Relaxed structures from a DFT study of these cases:
- a 2-atom Ti cluster on bare WC(0001), ending in W
- a single Ti adatom on bare WC(0001), ending in W
- a 3-atom Ti cluster on bare WC(0001), ending in W
- a 4-atom Ti cluster on bare WC(0001), ending in W

They can include metastable forms and reference structures, such as a clean host or a free molecule. Learned potentials proposed many of the starting structures, and made any amorphous part.

A slab (C36TiW48, net moment 2 μB), relaxed in r2SCAN+rVV10 with the first 36 atoms held:
85
Lattice="10.0706 0 0 -5.0353 8.7213 0 0 0 27" pbc="T T F"
W 0 0 2
W 5.035 0 2
W 2.518 1.454 2
W 7.553 1.454 2
W 0 2.907 2
W 5.035 2.907 2
W -2.518 4.361 2
W 2.518 4.361 2
W 0 5.814 2
W 5.035 5.814 2
W -2.518 7.268 2
W 2.518 7.268 2
C 1.678 0 3.416
C 6.714 0 3.416
C -0.839 1.454 3.416
C 4.196 1.454 3.416
C 1.678 2.907 3.416
C 6.714 2.907 3.416
C -0.839 4.361 3.416
C 4.196 4.361 3.416
C -3.357 5.814 3.416
C 1.678 5.814 3.416
C -0.839 7.268 3.416
C 4.196 7.268 3.416
W 0 0 4.833
W 5.035 0 4.833
W 2.518 1.454 4.833
W 7.553 1.454 4.833
W 0 2.907 4.833
W 5.035 2.907 4.833
W -2.518 4.361 4.833
W 2.518 4.361 4.833
W 0 5.814 4.833
W 5.035 5.814 4.833
W -2.518 7.268 4.833
W 2.518 7.268 4.833
C 1.679 0 6.257
C 6.714 0.001 6.256
C -0.84 1.454 6.257
C 4.197 1.454 6.256
C 1.679 2.908 6.257
C 6.714 2.906 6.256
C -0.84 4.361 6.256
C 4.195 4.361 6.256
C -3.356 5.815 6.256
C 1.679 5.814 6.256
C -0.84 7.267 6.256
C 4.196 7.268 6.256
W 2.52 1.454 7.667
W 7.552 1.454 7.671
W -0.001 2.909 7.667
W 5.036 2.908 7.666
W 2.518 4.362 7.671
W 7.552 4.361 7.666
W 0 5.816 7.666
W 5.036 5.813 7.666
W -2.517 7.267 7.671
W 2.516 7.268 7.666
W 0.001 8.72 7.666
W 5.034 8.719 7.667
C 6.711 0.001 9.11
C 4.218 1.454 9.093
C 9.224 1.454 9.109
C 1.682 2.914 9.109
C 6.711 2.906 9.11
C -0.85 4.38 9.093
C 4.197 4.364 9.11
C -3.355 5.812 9.11
C 1.68 5.816 9.11
C 4.185 7.249 9.093
C -0.839 7.265 9.11
C -3.353 8.715 9.109
W 2.545 1.454 10.457
W 7.545 1.454 10.472
W -0.014 2.931 10.457
W 5.037 2.91 10.457
W 2.522 4.368 10.472
W 7.55 4.361 10.457
W 0.001 5.817 10.457
W 5.037 5.812 10.457
W -2.514 7.261 10.472
W 2.515 7.268 10.457
W 0.001 8.719 10.457
W 5.022 8.698 10.457
Ti 0.842 1.456 12.512

A slab (C36TiW48, net moment 2.3 μB), relaxed in r2SCAN+rVV10 with the first 36 atoms held:
85
Lattice="10.0706 0 0 -5.0353 8.7213 0 0 0 27" pbc="T T F"
W 0 0 2
W 5.035 0 2
W 2.518 1.454 2
W 7.553 1.454 2
W 0 2.907 2
W 5.035 2.907 2
W -2.518 4.361 2
W 2.518 4.361 2
W 0 5.814 2
W 5.035 5.814 2
W -2.518 7.268 2
W 2.518 7.268 2
C 1.678 0 3.416
C 6.714 0 3.416
C -0.839 1.454 3.416
C 4.196 1.454 3.416
C 1.678 2.907 3.416
C 6.714 2.907 3.416
C -0.839 4.361 3.416
C 4.196 4.361 3.416
C -3.357 5.814 3.416
C 1.678 5.814 3.416
C -0.839 7.268 3.416
C 4.196 7.268 3.416
W 0 0 4.833
W 5.035 0 4.833
W 2.518 1.454 4.833
W 7.553 1.454 4.833
W 0 2.907 4.833
W 5.035 2.907 4.833
W -2.518 4.361 4.833
W 2.518 4.361 4.833
W 0 5.814 4.833
W 5.035 5.814 4.833
W -2.518 7.268 4.833
W 2.518 7.268 4.833
C 1.678 0.001 6.255
C 6.714 -0.001 6.255
C 4.196 1.454 6.257
C 9.23 1.454 6.254
C 1.678 2.907 6.255
C 6.714 2.908 6.255
C -0.839 4.361 6.255
C 4.197 4.361 6.255
C -3.356 5.816 6.254
C 1.679 5.813 6.254
C -0.839 7.267 6.255
C 4.196 7.268 6.255
W 10.069 0 7.667
W 2.516 1.454 7.669
W 7.554 1.454 7.669
W -0.002 2.908 7.667
W 5.036 2.909 7.669
W -2.517 4.362 7.667
W 2.517 4.362 7.669
W 0.001 5.812 7.667
W 5.036 5.816 7.667
W -2.518 7.266 7.669
W 2.519 7.266 7.667
W 0.001 8.72 7.669
C 4.196 1.453 9.106
C 9.223 1.454 9.112
C 1.668 2.919 9.098
C 6.729 2.91 9.098
C -0.839 4.361 9.102
C 4.191 4.376 9.099
C -3.353 5.822 9.112
C 1.683 5.807 9.112
C -0.844 7.253 9.099
C 4.196 7.268 9.102
C -3.368 8.709 9.098
C 1.694 8.718 9.098
W 10.056 0 10.457
W 2.496 1.454 10.465
W 7.534 1.454 10.469
W -0.014 2.908 10.457
W 5.046 2.925 10.465
W 2.527 4.345 10.469
W -2.51 4.373 10.457
W 0.007 5.802 10.457
W 5.042 5.827 10.457
W -2.508 7.284 10.469
W 2.525 7.256 10.457
W 0.011 8.703 10.465
Ti 4.194 1.454 12.528

A slab (C36TiW48, net moment 2 μB), relaxed in RPBE with the first 36 atoms held:
85
Lattice="10.0706 0 0 -5.0353 8.7213 0 0 0 27" pbc="T T F"
W 0 0 2
W 5.035 0 2
W 2.518 1.454 2
W 7.553 1.454 2
W 0 2.907 2
W 5.035 2.907 2
W -2.518 4.361 2
W 2.518 4.361 2
W 0 5.814 2
W 5.035 5.814 2
W -2.518 7.268 2
W 2.518 7.268 2
C 1.678 0 3.416
C 6.714 0 3.416
C -0.839 1.454 3.416
C 4.196 1.454 3.416
C 1.678 2.907 3.416
C 6.714 2.907 3.416
C -0.839 4.361 3.416
C 4.196 4.361 3.416
C -3.357 5.814 3.416
C 1.678 5.814 3.416
C -0.839 7.268 3.416
C 4.196 7.268 3.416
W 0 0 4.833
W 5.035 0 4.833
W 2.518 1.454 4.833
W 7.553 1.454 4.833
W 0 2.907 4.833
W 5.035 2.907 4.833
W -2.518 4.361 4.833
W 2.518 4.361 4.833
W 0 5.814 4.833
W 5.035 5.814 4.833
W -2.518 7.268 4.833
W 2.518 7.268 4.833
C 6.713 0.001 6.274
C 4.197 1.454 6.275
C 9.23 1.454 6.276
C 1.679 2.908 6.276
C 6.713 2.906 6.274
C -0.84 4.361 6.275
C 4.195 4.362 6.274
C -3.356 5.815 6.274
C 1.68 5.814 6.274
C -0.84 7.267 6.274
C 4.196 7.267 6.275
C -3.356 8.72 6.276
W 2.52 1.454 7.704
W 7.552 1.454 7.707
W -0.001 2.909 7.704
W 5.036 2.908 7.702
W 2.518 4.362 7.707
W 7.552 4.361 7.702
W 0.001 5.816 7.702
W 5.036 5.813 7.702
W -2.517 7.267 7.707
W 2.516 7.268 7.702
W 0.001 8.72 7.702
W 5.034 8.72 7.704
C 4.218 1.454 9.146
C -0.85 4.38 9.146
C 4.185 7.248 9.146
C 6.711 0.001 9.163
C 9.226 1.454 9.163
C 1.681 2.912 9.163
C 6.711 2.906 9.163
C 4.196 4.363 9.164
C -3.355 5.813 9.163
C 1.68 5.816 9.163
C -0.839 7.265 9.163
C -3.354 8.717 9.163
W 2.545 1.454 10.53
W 7.546 1.454 10.542
W -0.014 2.931 10.53
W 5.036 2.909 10.525
W 2.521 4.367 10.542
W 7.551 4.361 10.525
W 0.001 5.816 10.525
W 5.036 5.813 10.525
W -2.514 7.262 10.542
W 2.516 7.268 10.525
W 0.001 8.72 10.525
W 5.022 8.698 10.53
Ti 0.84 1.455 12.609

A slab (C36TiW48, net moment 1.8 μB), relaxed in PBEsol with the first 36 atoms held:
85
Lattice="10.0706 0 0 -5.0353 8.7213 0 0 0 27" pbc="T T F"
W 0 0 2
W 5.035 0 2
W 2.518 1.454 2
W 7.553 1.454 2
W 0 2.907 2
W 5.035 2.907 2
W -2.518 4.361 2
W 2.518 4.361 2
W 0 5.814 2
W 5.035 5.814 2
W -2.518 7.268 2
W 2.518 7.268 2
C 1.678 0 3.416
C 6.714 0 3.416
C -0.839 1.454 3.416
C 4.196 1.454 3.416
C 1.678 2.907 3.416
C 6.714 2.907 3.416
C -0.839 4.361 3.416
C 4.196 4.361 3.416
C -3.357 5.814 3.416
C 1.678 5.814 3.416
C -0.839 7.268 3.416
C 4.196 7.268 3.416
W 0 0 4.833
W 5.035 0 4.833
W 2.518 1.454 4.833
W 7.553 1.454 4.833
W 0 2.907 4.833
W 5.035 2.907 4.833
W -2.518 4.361 4.833
W 2.518 4.361 4.833
W 0 5.814 4.833
W 5.035 5.814 4.833
W -2.518 7.268 4.833
W 2.518 7.268 4.833
C 6.714 0.001 6.249
C 4.197 1.454 6.25
C 6.714 2.906 6.249
C -0.84 4.362 6.249
C 4.195 4.361 6.249
C -3.356 5.815 6.249
C 1.679 5.814 6.249
C -0.84 7.267 6.249
C 4.196 7.267 6.25
C 9.23 1.454 6.251
C 1.679 2.909 6.251
C -3.356 8.72 6.251
W 2.52 1.454 7.659
W 7.552 1.454 7.663
W -0.001 2.91 7.659
W 5.036 2.908 7.658
W 2.518 4.362 7.664
W 7.551 4.361 7.658
W 0 5.816 7.658
W 5.036 5.813 7.658
W -2.517 7.267 7.663
W 2.516 7.268 7.658
W 0.001 8.72 7.658
W 5.034 8.719 7.659
C 6.713 0.001 9.097
C 4.222 1.454 9.079
C 9.228 1.454 9.096
C 1.68 2.91 9.096
C 6.712 2.906 9.097
C -0.852 4.383 9.079
C 4.196 4.362 9.097
C -3.356 5.814 9.097
C 1.68 5.815 9.097
C 4.183 7.246 9.079
C -0.84 7.266 9.097
C -3.355 8.718 9.096
W 2.549 1.454 10.44
W -0.015 2.934 10.44
W 5.038 2.909 10.438
W 7.55 4.362 10.437
W 0 5.817 10.437
W 5.035 5.812 10.437
W 2.515 7.266 10.437
W 0.003 8.72 10.437
W 5.02 8.695 10.44
W 7.548 1.454 10.453
W 2.52 4.365 10.453
W -2.515 7.263 10.453
Ti 0.841 1.455 12.452

A slab (C36Ti2W48, net moment 3.9 μB), relaxed in r2SCAN+rVV10 with the first 36 atoms held:
86
Lattice="10.0706 0 0 -5.0353 8.7213 0 0 0 27" pbc="T T F"
W 0 0 2
W 5.035 0 2
W 2.518 1.454 2
W 7.553 1.454 2
W 0 2.907 2
W 5.035 2.907 2
W -2.518 4.361 2
W 2.518 4.361 2
W 0 5.814 2
W 5.035 5.814 2
W -2.518 7.268 2
W 2.518 7.268 2
C 1.678 0 3.416
C 6.714 0 3.416
C -0.839 1.454 3.416
C 4.196 1.454 3.416
C 1.678 2.907 3.416
C 6.714 2.907 3.416
C -0.839 4.361 3.416
C 4.196 4.361 3.416
C -3.357 5.814 3.416
C 1.678 5.814 3.416
C -0.839 7.268 3.416
C 4.196 7.268 3.416
W 0 0 4.833
W 5.035 0 4.833
W 2.518 1.454 4.833
W 7.553 1.454 4.833
W 0 2.907 4.833
W 5.035 2.907 4.833
W -2.518 4.361 4.833
W 2.518 4.361 4.833
W 0 5.814 4.833
W 5.035 5.814 4.833
W -2.518 7.268 4.833
W 2.518 7.268 4.833
C 1.678 0.001 6.256
C 6.714 0 6.255
C -0.84 1.454 6.255
C 4.195 1.454 6.255
C 1.679 2.906 6.255
C 6.714 2.909 6.255
C -0.84 4.361 6.255
C 4.196 4.36 6.255
C -3.357 5.814 6.256
C 1.679 5.814 6.255
C -0.837 7.268 6.257
C 4.196 7.268 6.255
W 0 0.003 7.668
W 5.036 0.001 7.668
W 2.516 1.455 7.672
W 7.553 1.456 7.666
W -0.001 2.909 7.665
W 5.034 2.906 7.665
W 2.517 4.359 7.666
W 7.551 4.36 7.673
W 0.001 5.813 7.668
W 5.035 5.812 7.668
W -2.516 7.268 7.663
W 2.521 7.268 7.669
C 1.673 0.008 9.104
C 6.727 0.001 9.099
C -0.849 1.472 9.092
C 4.187 1.464 9.103
C 1.681 2.901 9.114
C 6.717 2.914 9.114
C 4.187 4.343 9.092
C -0.849 4.351 9.103
C 1.692 5.813 9.099
C 6.709 5.807 9.104
C -0.828 7.268 9.1
C 4.19 7.268 9.112
W 5.057 0.019 10.465
W 10.041 0.018 10.46
W 2.52 1.449 10.477
W 7.555 1.465 10.458
W 0.003 2.904 10.456
W 5.038 2.911 10.456
W 2.52 4.349 10.458
W -2.515 4.366 10.477
W 0.022 5.795 10.465
W 5.006 5.796 10.459
W -2.508 7.268 10.499
W 2.499 7.268 10.469
Ti -4.05 7.266 12.561
Ti -0.941 7.266 12.568

A slab (C36Ti2W48, net moment 3.8 μB), relaxed in RPBE with the first 36 atoms held:
86
Lattice="10.0706 0 0 -5.0353 8.7213 0 0 0 27" pbc="T T F"
W 0 0 2
W 5.035 0 2
W 2.518 1.454 2
W 7.553 1.454 2
W 0 2.907 2
W 5.035 2.907 2
W -2.518 4.361 2
W 2.518 4.361 2
W 0 5.814 2
W 5.035 5.814 2
W -2.518 7.268 2
W 2.518 7.268 2
C 1.678 0 3.416
C 6.714 0 3.416
C -0.839 1.454 3.416
C 4.196 1.454 3.416
C 1.678 2.907 3.416
C 6.714 2.907 3.416
C -0.839 4.361 3.416
C 4.196 4.361 3.416
C -3.357 5.814 3.416
C 1.678 5.814 3.416
C -0.839 7.268 3.416
C 4.196 7.268 3.416
W 0 0 4.833
W 5.035 0 4.833
W 2.518 1.454 4.833
W 7.553 1.454 4.833
W 0 2.907 4.833
W 5.035 2.907 4.833
W -2.518 4.361 4.833
W 2.518 4.361 4.833
W 0 5.814 4.833
W 5.035 5.814 4.833
W -2.518 7.268 4.833
W 2.518 7.268 4.833
C 1.678 0.001 6.274
C 6.714 0 6.272
C -0.84 1.454 6.273
C 4.195 1.454 6.272
C 1.679 2.906 6.272
C 6.714 2.909 6.272
C -0.84 4.361 6.272
C 4.196 4.36 6.273
C -3.357 5.814 6.274
C 1.678 5.814 6.272
C -0.837 7.268 6.275
C 4.196 7.268 6.273
W 0 0.003 7.704
W 5.036 0.001 7.704
W 2.516 1.454 7.708
W 7.552 1.455 7.7
W -0.001 2.909 7.701
W 5.034 2.906 7.701
W 2.517 4.359 7.7
W 7.551 4.36 7.708
W 0 5.813 7.704
W 5.035 5.812 7.704
W -2.516 7.268 7.698
W 2.521 7.268 7.704
C 6.726 0.001 9.15
C -0.848 1.469 9.144
C 4.188 4.345 9.144
C 1.69 5.813 9.15
C 1.674 0.005 9.156
C 4.187 1.464 9.154
C 1.682 2.9 9.165
C 6.717 2.914 9.165
C -0.848 4.351 9.154
C 6.709 5.81 9.156
C -0.829 7.268 9.155
C 4.19 7.268 9.164
W 5.055 0.019 10.54
W 10.043 0.016 10.532
W 2.522 1.449 10.543
W 7.554 1.463 10.523
W 0.002 2.902 10.523
W 5.038 2.912 10.523
W -2.513 4.366 10.543
W 2.519 4.351 10.524
W 0.02 5.795 10.54
W 5.008 5.799 10.532
W 2.498 7.268 10.533
W -2.507 7.268 10.571
Ti -4.058 7.267 12.659
Ti -0.948 7.268 12.662

A slab (C36Ti2W48, net moment 3.4 μB), relaxed in PBEsol with the first 36 atoms held:
86
Lattice="10.0706 0 0 -5.0353 8.7213 0 0 0 27" pbc="T T F"
W 0 0 2
W 5.035 0 2
W 2.518 1.454 2
W 7.553 1.454 2
W 0 2.907 2
W 5.035 2.907 2
W -2.518 4.361 2
W 2.518 4.361 2
W 0 5.814 2
W 5.035 5.814 2
W -2.518 7.268 2
W 2.518 7.268 2
C 1.678 0 3.416
C 6.714 0 3.416
C -0.839 1.454 3.416
C 4.196 1.454 3.416
C 1.678 2.907 3.416
C 6.714 2.907 3.416
C -0.839 4.361 3.416
C 4.196 4.361 3.416
C -3.357 5.814 3.416
C 1.678 5.814 3.416
C -0.839 7.268 3.416
C 4.196 7.268 3.416
W 0 0 4.833
W 5.035 0 4.833
W 2.518 1.454 4.833
W 7.553 1.454 4.833
W 0 2.907 4.833
W 5.035 2.907 4.833
W -2.518 4.361 4.833
W 2.518 4.361 4.833
W 0 5.814 4.833
W 5.035 5.814 4.833
W -2.518 7.268 4.833
W 2.518 7.268 4.833
C 1.678 0.001 6.249
C 6.714 0 6.247
C -0.84 1.455 6.249
C 4.196 1.454 6.247
C 1.679 2.906 6.247
C 6.714 2.909 6.247
C -0.84 4.361 6.247
C 4.195 4.36 6.249
C 1.679 5.814 6.247
C 6.713 5.813 6.249
C 4.196 7.268 6.249
C -0.837 7.268 6.251
W 0 0.003 7.66
W 5.036 0.001 7.66
W 2.516 1.455 7.664
W 7.552 1.455 7.657
W -0.002 2.91 7.658
W 5.034 2.905 7.658
W 2.517 4.359 7.658
W 7.551 4.359 7.664
W 0.001 5.813 7.66
W 5.035 5.811 7.66
W -2.516 7.268 7.652
W 2.521 7.268 7.661
C 1.674 0.008 9.087
C 6.729 0 9.083
C -0.85 1.473 9.077
C 4.184 1.465 9.089
C 1.681 2.9 9.101
C 6.716 2.915 9.101
C -0.851 4.35 9.089
C 4.186 4.341 9.077
C 1.694 5.814 9.083
C 6.709 5.807 9.087
C -0.827 7.268 9.087
C 4.191 7.268 9.098
W 10.041 0.018 10.442
W 7.554 1.463 10.437
W 0.002 2.902 10.437
W 5.037 2.913 10.437
W 2.519 4.351 10.437
W 5.005 5.797 10.442
W 2.495 7.268 10.447
W 5.056 0.02 10.451
W 2.522 1.446 10.456
W -2.513 4.368 10.456
W 0.021 5.795 10.451
W -2.507 7.268 10.472
Ti -4.081 7.268 12.489
Ti -0.953 7.268 12.492

A slab (C36Ti3W48, net moment 2.2 μB), relaxed in r2SCAN+rVV10 with the first 36 atoms held:
87
Lattice="10.0706 0 0 -5.0353 8.7213 0 0 0 27" pbc="T T F"
W 0 0 2
W 5.035 0 2
W 2.518 1.454 2
W 7.553 1.454 2
W 0 2.907 2
W 5.035 2.907 2
W -2.518 4.361 2
W 2.518 4.361 2
W 0 5.814 2
W 5.035 5.814 2
W -2.518 7.268 2
W 2.518 7.268 2
C 1.678 0 3.416
C 6.714 0 3.416
C -0.839 1.454 3.416
C 4.196 1.454 3.416
C 1.678 2.907 3.416
C 6.714 2.907 3.416
C -0.839 4.361 3.416
C 4.196 4.361 3.416
C -3.357 5.814 3.416
C 1.678 5.814 3.416
C -0.839 7.268 3.416
C 4.196 7.268 3.416
W 0 0 4.833
W 5.035 0 4.833
W 2.518 1.454 4.833
W 7.553 1.454 4.833
W 0 2.907 4.833
W 5.035 2.907 4.833
W -2.518 4.361 4.833
W 2.518 4.361 4.833
W 0 5.814 4.833
W 5.035 5.814 4.833
W -2.518 7.268 4.833
W 2.518 7.268 4.833
C 1.678 0 6.252
C 6.714 0 6.253
C -0.84 1.453 6.253
C 4.196 1.454 6.253
C 1.679 2.907 6.253
C 6.714 2.907 6.252
C -0.839 4.359 6.254
C 4.196 4.36 6.253
C 1.679 5.814 6.252
C 6.712 5.814 6.254
C -0.839 7.269 6.254
C 4.196 7.268 6.253
W -0.001 0.002 7.669
W 2.516 1.455 7.669
W 7.551 1.452 7.669
W -0.001 2.908 7.667
W 5.034 2.905 7.669
W 2.52 4.361 7.669
W 7.552 4.36 7.665
W 0.001 5.814 7.665
W 5.037 5.814 7.667
W -2.518 7.269 7.665
W 2.52 7.268 7.669
W -0.001 8.72 7.667
C 1.675 0.006 9.098
C 6.729 0 9.097
C 9.224 1.439 9.097
C 4.188 1.467 9.097
C 1.694 2.906 9.097
C 6.71 2.901 9.099
C 4.187 4.347 9.097
C -0.838 4.358 9.102
C 1.685 5.814 9.098
C 6.711 5.814 9.102
C -0.838 7.27 9.102
C 4.187 7.281 9.097
W 5.052 0.029 10.463
W 2.533 1.448 10.465
W 7.568 1.459 10.465
W 0.017 2.878 10.463
W 5.033 2.924 10.465
W 2.505 4.35 10.465
W 7.551 4.356 10.506
W 0.005 5.814 10.506
W 5.002 5.814 10.463
W -2.52 7.272 10.506
W 2.505 7.279 10.465
W 5.032 8.705 10.465
Ti -0.817 4.327 12.58
Ti 6.676 5.815 12.58
Ti -0.817 7.304 12.58

A slab (C36Ti3W48, net moment 1.8 μB), relaxed in RPBE with the first 36 atoms held:
87
Lattice="10.0706 0 0 -5.0353 8.7213 0 0 0 27" pbc="T T F"
W 0 0 2
W 5.035 0 2
W 2.518 1.454 2
W 7.553 1.454 2
W 0 2.907 2
W 5.035 2.907 2
W -2.518 4.361 2
W 2.518 4.361 2
W 0 5.814 2
W 5.035 5.814 2
W -2.518 7.268 2
W 2.518 7.268 2
C 1.678 0 3.416
C 6.714 0 3.416
C -0.839 1.454 3.416
C 4.196 1.454 3.416
C 1.678 2.907 3.416
C 6.714 2.907 3.416
C -0.839 4.361 3.416
C 4.196 4.361 3.416
C -3.357 5.814 3.416
C 1.678 5.814 3.416
C -0.839 7.268 3.416
C 4.196 7.268 3.416
W 0 0 4.833
W 5.035 0 4.833
W 2.518 1.454 4.833
W 7.553 1.454 4.833
W 0 2.907 4.833
W 5.035 2.907 4.833
W -2.518 4.361 4.833
W 2.518 4.361 4.833
W 0 5.814 4.833
W 5.035 5.814 4.833
W -2.518 7.268 4.833
W 2.518 7.268 4.833
C 1.679 0 6.27
C 6.714 0.001 6.272
C -0.839 1.453 6.272
C 4.197 1.454 6.272
C 1.679 2.907 6.272
C 6.714 2.907 6.27
C -0.838 4.359 6.273
C 4.195 4.361 6.272
C 1.678 5.814 6.27
C 6.711 5.814 6.273
C -0.838 7.27 6.273
C 4.195 7.268 6.272
W 0 0.002 7.704
W 5.035 0 7.704
W 2.516 1.455 7.704
W 7.552 1.453 7.704
W 0 2.908 7.704
W 5.035 2.906 7.704
W 2.519 4.361 7.704
W 7.552 4.36 7.7
W 0.001 5.814 7.7
W 5.036 5.814 7.704
W -2.518 7.269 7.7
W 2.519 7.267 7.704
C 6.731 0.003 9.15
C 9.226 1.437 9.15
C 4.19 1.47 9.15
C 1.695 2.904 9.15
C 4.185 7.281 9.15
C 1.676 0.004 9.151
C 6.711 2.903 9.151
C 4.185 4.348 9.15
C -0.837 4.358 9.156
C 1.683 5.814 9.151
C 6.71 5.814 9.156
C -0.837 7.271 9.156
W 5.053 0.031 10.537
W 2.536 1.446 10.532
W 7.571 1.462 10.532
W 0.017 2.877 10.537
W 5.033 2.927 10.532
W 2.501 4.349 10.532
W 5 5.814 10.537
W 2.501 7.28 10.532
W 5.033 8.701 10.532
W -2.516 4.364 10.576
W -0.003 5.814 10.576
W -2.516 7.265 10.576
Ti -0.818 4.327 12.681
Ti 6.676 5.815 12.681
Ti -0.818 7.303 12.681

A slab (C36Ti3W48, net moment 1.3 μB), relaxed in PBEsol with the first 36 atoms held:
87
Lattice="10.0706 0 0 -5.0353 8.7213 0 0 0 27" pbc="T T F"
W 0 0 2
W 5.035 0 2
W 2.518 1.454 2
W 7.553 1.454 2
W 0 2.907 2
W 5.035 2.907 2
W -2.518 4.361 2
W 2.518 4.361 2
W 0 5.814 2
W 5.035 5.814 2
W -2.518 7.268 2
W 2.518 7.268 2
C 1.678 0 3.416
C 6.714 0 3.416
C -0.839 1.454 3.416
C 4.196 1.454 3.416
C 1.678 2.907 3.416
C 6.714 2.907 3.416
C -0.839 4.361 3.416
C 4.196 4.361 3.416
C -3.357 5.814 3.416
C 1.678 5.814 3.416
C -0.839 7.268 3.416
C 4.196 7.268 3.416
W 0 0 4.833
W 5.035 0 4.833
W 2.518 1.454 4.833
W 7.553 1.454 4.833
W 0 2.907 4.833
W 5.035 2.907 4.833
W -2.518 4.361 4.833
W 2.518 4.361 4.833
W 0 5.814 4.833
W 5.035 5.814 4.833
W -2.518 7.268 4.833
W 2.518 7.268 4.833
C 1.678 0 6.245
C 6.714 0.001 6.248
C -0.839 1.453 6.248
C 4.197 1.454 6.248
C 1.679 2.906 6.248
C 6.713 2.907 6.245
C -0.838 4.358 6.248
C 4.195 4.361 6.248
C 1.679 5.814 6.245
C 6.71 5.814 6.248
C -0.838 7.271 6.248
C 4.195 7.268 6.248
W 0 0.003 7.663
W 5.035 -0.001 7.661
W 2.515 1.455 7.663
W 7.551 1.452 7.663
W 0 2.908 7.661
W 5.035 2.905 7.663
W 2.52 4.362 7.663
W 7.552 4.359 7.654
W 0.002 5.814 7.654
W 5.036 5.814 7.661
W -2.519 7.269 7.654
W 2.52 7.267 7.663
C 1.676 0.005 9.085
C 6.732 0.003 9.086
C 9.225 1.436 9.086
C 4.19 1.471 9.086
C 1.697 2.904 9.087
C 6.711 2.902 9.085
C 4.184 4.347 9.086
C -0.838 4.358 9.088
C 1.684 5.814 9.086
C 6.711 5.814 9.088
C -0.838 7.271 9.088
C 4.184 7.282 9.087
W 2.538 1.444 10.446
W 7.574 1.464 10.446
W 5.034 2.93 10.446
W 2.498 4.348 10.446
W 2.498 7.281 10.446
W 5.034 8.698 10.446
W 5.052 0.03 10.453
W 0.017 2.878 10.453
W -2.514 4.367 10.482
W -0.008 5.814 10.482
W 5.001 5.814 10.453
W -2.514 7.261 10.482
Ti -0.829 4.345 12.537
Ti 6.697 5.815 12.537
Ti -0.829 7.285 12.537

A slab (C36Ti4W48, net moment 4.3 μB), relaxed in r2SCAN+rVV10 with the first 36 atoms held:
88
Lattice="10.0706 0 0 -5.0353 8.7213 0 0 0 27" pbc="T T F"
W 0 0 2
W 5.035 0 2
W 2.518 1.454 2
W 7.553 1.454 2
W 0 2.907 2
W 5.035 2.907 2
W -2.518 4.361 2
W 2.518 4.361 2
W 0 5.814 2
W 5.035 5.814 2
W -2.518 7.268 2
W 2.518 7.268 2
C 1.678 0 3.416
C 6.714 0 3.416
C -0.839 1.454 3.416
C 4.196 1.454 3.416
C 1.678 2.907 3.416
C 6.714 2.907 3.416
C -0.839 4.361 3.416
C 4.196 4.361 3.416
C -3.357 5.814 3.416
C 1.678 5.814 3.416
C -0.839 7.268 3.416
C 4.196 7.268 3.416
W 0 0 4.833
W 5.035 0 4.833
W 2.518 1.454 4.833
W 7.553 1.454 4.833
W 0 2.907 4.833
W 5.035 2.907 4.833
W -2.518 4.361 4.833
W 2.518 4.361 4.833
W 0 5.814 4.833
W 5.035 5.814 4.833
W -2.518 7.268 4.833
W 2.518 7.268 4.833
C 1.68 -0.001 6.255
C 6.712 0.001 6.251
C -0.839 1.455 6.255
C 4.197 1.455 6.252
C 1.679 2.908 6.254
C 6.716 2.908 6.254
C -0.841 4.359 6.255
C 4.2 4.361 6.252
C -3.355 5.814 6.256
C 1.675 5.814 6.252
C -0.842 7.267 6.254
C 4.196 7.268 6.252
W 0.001 0.001 7.668
W 5.034 0.002 7.667
W 2.521 1.452 7.669
W 7.555 1.457 7.668
W 0.001 2.908 7.671
W 5.044 2.907 7.67
W -2.515 4.363 7.678
W 2.518 4.357 7.663
W -0.009 5.814 7.672
W 5.037 5.816 7.671
W -2.519 7.27 7.677
W 2.514 7.264 7.662
C 1.684 0.002 9.109
C 4.213 1.462 9.091
C 9.22 1.457 9.098
C 1.69 2.916 9.103
C 6.721 2.91 9.113
C -0.841 4.358 9.112
C 4.222 4.354 9.084
C -3.346 5.811 9.107
C 1.648 5.815 9.081
C -0.85 7.266 9.112
C 4.189 7.263 9.098
C 1.657 8.718 9.075
W 2.463 7.277 10.448
W 10.058 0.018 10.492
W 7.521 1.411 10.482
W 2.546 1.48 10.496
W 0.039 2.892 10.523
W 5.039 2.918 10.466
W 7.552 4.343 10.478
W 2.562 4.413 10.453
W -0.003 5.81 10.466
W 5.048 5.819 10.477
W -2.519 7.252 10.489
W -0.027 8.72 10.46
Ti 1.714 3.248 12.588
Ti 4.06 7.451 12.569
Ti 1.406 0.543 12.695
Ti -1.034 1.841 12.66
